Relaxed point defects in Mg2AgGaSe4 (Pmn21)

Each is one defect in a periodic cell, named by the atoms that it adds and removes. Nearby atoms may have rearranged, and its site needn't be the most stable one. Unless it was free, the lattice is the bulk crystal's, which may come from another functional.

One interstitial Mg atom (Ag6Ga6Mg13Se24, charge +1, atomic moments summing to 0.6 μB), loosely relaxed in r2SCAN:
49
Lattice="0 7.1102 -6.8222 8.4647 0 -6.8222 -8.4647 -7.1102 -6.8222" pbc="T T T"
Ag -0.052 -1.2 -17.128
Mg 2.07 2.289 -17.01
Se -4.284 -1.425 -14.662
Se -0.218 -0.942 -14.466
Se 1.977 2.292 -14.461
Ag -4.297 1.002 -13.789
Mg 1.807 -2.175 -13.725
Ga -0.04 -5.868 -13.62
Mg -2.167 -2.38 -13.604
Ag 4.189 0.979 -13.646
Ga -0.065 1.308 -13.62
Mg 6.382 4.737 -13.647
Se -0.028 -5.809 -11.213
Se 0 1.327 -11.222
Se -2.245 -2.411 -11.068
Se 2.287 -2.382 -11.125
Se -4.23 1.24 -11.088
Se 2.231 4.721 -11.092
Se 6.169 4.728 -11.093
Se -6.296 -2.41 -11.047
Se 4.231 1.059 -10.985
Se -4.26 -6.092 -10.937
Ag -0.05 -1.177 -10.342
Ga 4.203 5.82 -10.254
Mg -6.376 -4.818 -10.234
Mg -2.162 -4.812 -10.224
Ga -4.269 -1.259 -10.188
Ga 4.244 -1.192 -10.214
Mg -2.09 2.315 -10.163
Mg 2.132 2.316 -10.209
Mg 6.342 2.318 -10.232
Se 4.274 -1.344 -7.832
Se 0.193 -0.988 -7.686
Se 6.465 2.321 -7.663
Se -6.525 -4.693 -7.617
Se -2.036 -4.647 -7.604
Se -4.26 -1.588 -7.603
Se -2.013 2.268 -7.616
Se 2.012 2.369 -7.65
Se -0.014 6.063 -7.573
Mg -1.861 -2.131 -6.912
Mg 2.172 -2.377 -6.826
Ag 4.224 1.12 -6.774
Ga 0.049 1.277 -6.832
Mg 2.043 4.773 -6.766
Mg -4.221 -3.635 -5.747
Se -0.029 1.268 -4.423
Se -2.265 -2.361 -4.311
Ag 0.062 -1.16 -3.386

One interstitial Ga atom (Ag6Ga7Mg12Se24, charge +2, atomic moments summing to 0.7 μB), relaxed in r2SCAN:
49
Lattice="0 7.1102 -6.8222 8.4647 0 -6.8222 -8.4647 -7.1102 -6.8222" pbc="T T T"
Ag -0.052 -1.131 -17.078
Mg 2.073 2.24 -16.96
Se -4.273 -1.243 -14.58
Se -0.153 -0.977 -14.418
Se 2.015 2.316 -14.427
Mg 1.888 -2.245 -13.783
Ga -0.078 -5.868 -13.627
Mg -2.177 -2.335 -13.611
Ag 4.24 1.064 -13.615
Ag -4.256 1.193 -13.636
Ga 0.009 1.276 -13.605
Mg 6.369 4.746 -13.576
Se -0.02 -5.775 -11.223
Se 0.052 1.306 -11.204
Se 2.323 -2.413 -11.136
Se -4.246 -6.072 -10.953
Se -2.243 -2.377 -11.035
Se -6.26 -2.349 -11.01
Se 4.252 1.048 -10.969
Se 2.259 4.735 -11.019
Se 6.179 4.758 -11.02
Se -4.208 1.028 -10.865
Mg -6.352 -4.816 -10.251
Mg -2.156 -4.826 -10.223
Ga -4.243 -1.363 -10.205
Ga 4.254 -1.183 -10.167
Ag -0.039 -1.141 -10.233
Mg 2.166 2.32 -10.165
Mg 6.347 2.333 -10.201
Ga 4.216 5.872 -10.191
Mg -2.035 2.246 -10.115
Se 4.277 -1.345 -7.8
Se -6.559 -4.746 -7.659
Se -4.233 -1.434 -7.747
Se -1.943 -4.69 -7.63
Se 0.2 -0.992 -7.613
Se -1.978 2.301 -7.585
Se 2.027 2.405 -7.608
Se 6.437 2.353 -7.634
Se -0.04 6.056 -7.538
Mg -1.882 -2.182 -6.956
Mg 2.188 -2.368 -6.755
Ag 4.211 1.121 -6.781
Ga 0.066 1.293 -6.805
Mg 2.071 4.828 -6.771
Ga -4.209 -3.632 -5.666
Se -0.023 1.288 -4.4
Se -2.289 -2.413 -4.322
Ag 0.089 -1.118 -3.341

Ag in place of one Se atom (Ag7Ga6Mg12Se23, charge -2, atomic moments summing to 0.6 μB), relaxed in r2SCAN:
48
Lattice="0 7.1102 -6.8222 8.4647 0 -6.8222 -8.4647 -7.1102 -6.8222" pbc="T T T"
Ag 0.02 -1.04 -16.969
Mg 2.248 2.393 -17.013
Ag 0.687 2.96 -14.871
Se -4.167 -1.377 -14.666
Se -1.876 2.302 -14.444
Se 0.02 -1.2 -14.325
Ag 3.087 1.873 -14.117
Mg 2.169 -2.427 -13.781
Ga 0.025 -5.908 -13.704
Ag -4.178 1.093 -13.715
Mg 6.251 4.802 -13.742
Mg -2.069 -2.421 -13.638
Ga 0.749 0.945 -13.169
Se 0.061 -5.716 -11.29
Se 2.368 -2.337 -11.202
Se 4.188 1.125 -11.175
Se -2.253 -2.377 -11.071
Se -6.216 -2.328 -11.059
Se -4.221 1.015 -11.067
Se 2.31 4.74 -11.114
Se 6.281 4.828 -11.124
Se -4.186 -6.052 -10.921
Se -0.071 1.204 -10.777
Mg -6.389 -4.817 -10.35
Mg 6.325 2.326 -10.375
Ga 4.283 -1.132 -10.341
Ga 4.277 5.833 -10.261
Ga -4.218 -1.252 -10.214
Mg -2.072 -4.787 -10.15
Ag 0.1 -1.452 -10.08
Mg 2.149 2.317 -10.124
Mg -2.241 2.365 -10.079
Se 4.275 -1.021 -7.915
Se -6.423 -4.864 -7.759
Se -4.245 -1.146 -7.816
Se 6.543 2.309 -7.766
Se -2.734 2.4 -7.569
Se 2.047 2.412 -7.601
Se 0.003 5.992 -7.606
Se 0.133 -1.361 -7.448
Ga -0.229 1.229 -7.161
Mg -2.145 -2.385 -6.874
Mg 2.432 -2.422 -6.899
Mg 2.137 4.792 -6.821
Ag 4.29 1.379 -6.712
Se -0.034 1.366 -4.543
Se -2.222 -2.334 -4.269
Ag 0.05 -1.045 -3.483

Mg in place of one Se atom (Ag6Ga6Mg13Se23, charge -4), loosely relaxed in r2SCAN:
48
Lattice="0 7.1102 -6.8222 8.4647 0 -6.8222 -8.4647 -7.1102 -6.8222" pbc="T T T"
Mg 2.275 2.334 -17.258
Ag 0.12 -1.025 -16.87
Se 2.168 2.066 -14.794
Se -4.108 -1.334 -14.477
Se 0.063 -1.04 -14.248
Ga -0.022 -5.771 -13.651
Mg 2.169 -2.248 -13.695
Ag 4.438 1.294 -13.671
Ag -4.359 1.125 -13.647
Mg 6.255 4.928 -13.561
Mg -1.999 -2.277 -13.534
Ga -0.026 1.501 -13.322
Se 1.442 4.671 -11.804
Se 0.005 -5.705 -11.255
Se 2.261 -2.297 -11.119
Se -2.13 -2.372 -10.958
Se -4.048 1.049 -11.031
Se 4.261 1.167 -11.014
Se 6.471 4.823 -11.046
Se -6.138 -2.35 -10.929
Mg -2.367 -4.927 -10.476
Ga 4.266 -1.206 -10.378
Mg 2.149 2.626 -10.364
Mg -6.278 -4.896 -10.25
Se 0.143 0.954 -10.338
Mg -1.934 2.433 -10.333
Ga -4.11 -1.247 -10.221
Mg 6.366 2.443 -10.176
Ga 4.014 5.171 -10.206
Ag -0.213 -1.378 -8.805
Se -2.219 -5.084 -7.994
Se 4.099 -1.31 -7.94
Se -4.086 -1.272 -7.804
Se -1.991 2.674 -7.808
Se 2.142 2.709 -7.815
Se -6.49 -4.708 -7.667
Ga 0.129 1.238 -7.739
Se 6.405 2.361 -7.572
Mg 1.796 -2.627 -7.518
Se 0.026 6.098 -7.39
Mg -1.967 -2.741 -7.327
Ag 4.029 1.141 -6.818
Mg 2.241 4.932 -6.66
Mg -0.151 -0.628 -5.928
Se -2.181 -2.236 -4.556
Se 4.075 0.744 -4.227
Se -0.038 1.321 -4.202
Ag 0.002 -1.118 -3.115

Mg in place of one Se atom (Ag6Ga6Mg13Se23, charge -3, atomic moments summing to 0.6 μB), loosely relaxed in r2SCAN:
48
Lattice="0 7.1102 -6.8222 8.4647 0 -6.8222 -8.4647 -7.1102 -6.8222" pbc="T T T"
Mg 2.243 2.318 -17.247
Ag 0.092 -1.086 -16.939
Se 2.112 2.067 -14.75
Se -2.029 2.005 -14.553
Se -4.061 -1.353 -14.438
Se 0.059 -1.162 -14.293
Ga -0.009 -5.812 -13.655
Ag 4.416 1.281 -13.666
Mg 2.186 -2.313 -13.63
Ag -4.348 1.107 -13.635
Mg 6.233 4.96 -13.579
Mg -2.01 -2.366 -13.444
Ga 0.115 1.212 -13.392
Se 1.316 4.637 -11.888
Se 0.01 -5.743 -11.252
Se 2.215 -2.29 -11.054
Se 6.408 4.809 -11.06
Se -4.076 1.048 -10.996
Se 4.249 1.196 -11.02
Se -6.141 -2.359 -10.95
Se -2.115 -2.393 -10.85
Se 0.109 1.073 -10.641
Ga 4.231 -1.163 -10.357
Mg -2.003 2.503 -10.354
Mg 2.192 2.732 -10.38
Mg -2.265 -4.957 -10.271
Mg -6.265 -4.889 -10.267
Ga -4.133 -1.257 -10.206
Mg 6.398 2.415 -10.225
Ga 3.998 5.212 -10.162
Ag -0.287 -1.225 -8.754
Se 4.059 -1.285 -7.927
Ga 0.084 1.31 -7.913
Se -4.127 -1.287 -7.787
Se -2.034 2.694 -7.824
Se 2.168 2.651 -7.816
Se -6.474 -4.741 -7.671
Mg 1.764 -2.58 -7.571
Se 6.439 2.326 -7.611
Se 0.037 6.074 -7.434
Mg -1.995 -2.68 -7.271
Ag 4.118 1.148 -6.726
Mg 2.252 4.901 -6.691
Mg -0.19 -0.62 -5.983
Se -2.217 -2.167 -4.526
Se 0.003 1.378 -4.389
Se 4.158 0.789 -4.12
Ag 0.071 -0.999 -3.165

Ga in place of one Ag atom (Ag5Ga7Mg12Se24, charge +1, atomic moments summing to 0.7 μB), relaxed in r2SCAN:
48
Lattice="0 7.1102 -6.8222 8.4647 0 -6.8222 -8.4647 -7.1102 -6.8222" pbc="T T T"
Ag -0.012 -1.124 -17.035
Mg 2.124 2.299 -17.041
Se -4.238 -1.343 -14.663
Se 1.968 2.34 -14.468
Se 0.004 -1.067 -14.351
Ga -0.007 -5.857 -13.661
Mg -2.12 -2.353 -13.685
Mg 2.115 -2.355 -13.674
Ga -0.009 1.231 -13.66
Ag -4.279 1.113 -13.648
Ag 4.218 1.148 -13.628
Mg 6.38 4.802 -13.636
Se -0.003 -5.761 -11.24
Se 0.007 1.27 -11.184
Se -6.25 -2.345 -11.068
Se -2.289 -2.338 -11.065
Se 2.3 -2.329 -11.063
Se 2.248 4.767 -11.119
Se 6.227 4.778 -11.071
Se -4.229 -6.061 -10.978
Se -4.237 1.059 -10.988
Se 4.263 1.065 -10.983
Ga 0.004 -1.189 -10.356
Mg -6.346 -4.8 -10.257
Ga 4.233 5.855 -10.255
Mg -2.133 -4.825 -10.21
Ga -4.304 -1.224 -10.224
Ga 4.321 -1.214 -10.232
Mg 6.368 2.341 -10.25
Mg -2.158 2.35 -10.223
Mg 2.18 2.359 -10.228
Se -4.231 -1.318 -7.82
Se 4.252 -1.336 -7.835
Se -6.488 -4.772 -7.681
Se 0.004 -1.015 -7.723
Se 6.474 2.328 -7.671
Se -2.005 2.361 -7.666
Se 2.004 2.358 -7.669
Se -1.994 -4.788 -7.63
Se 0.006 6.069 -7.578
Mg -2.094 -2.33 -6.871
Mg 2.109 -2.319 -6.867
Ga -0.002 1.313 -6.872
Ag 4.231 1.128 -6.804
Mg 2.096 4.799 -6.827
Se -0.001 1.295 -4.465
Se -2.207 -2.35 -4.295
Ag 0.024 -1.16 -3.406
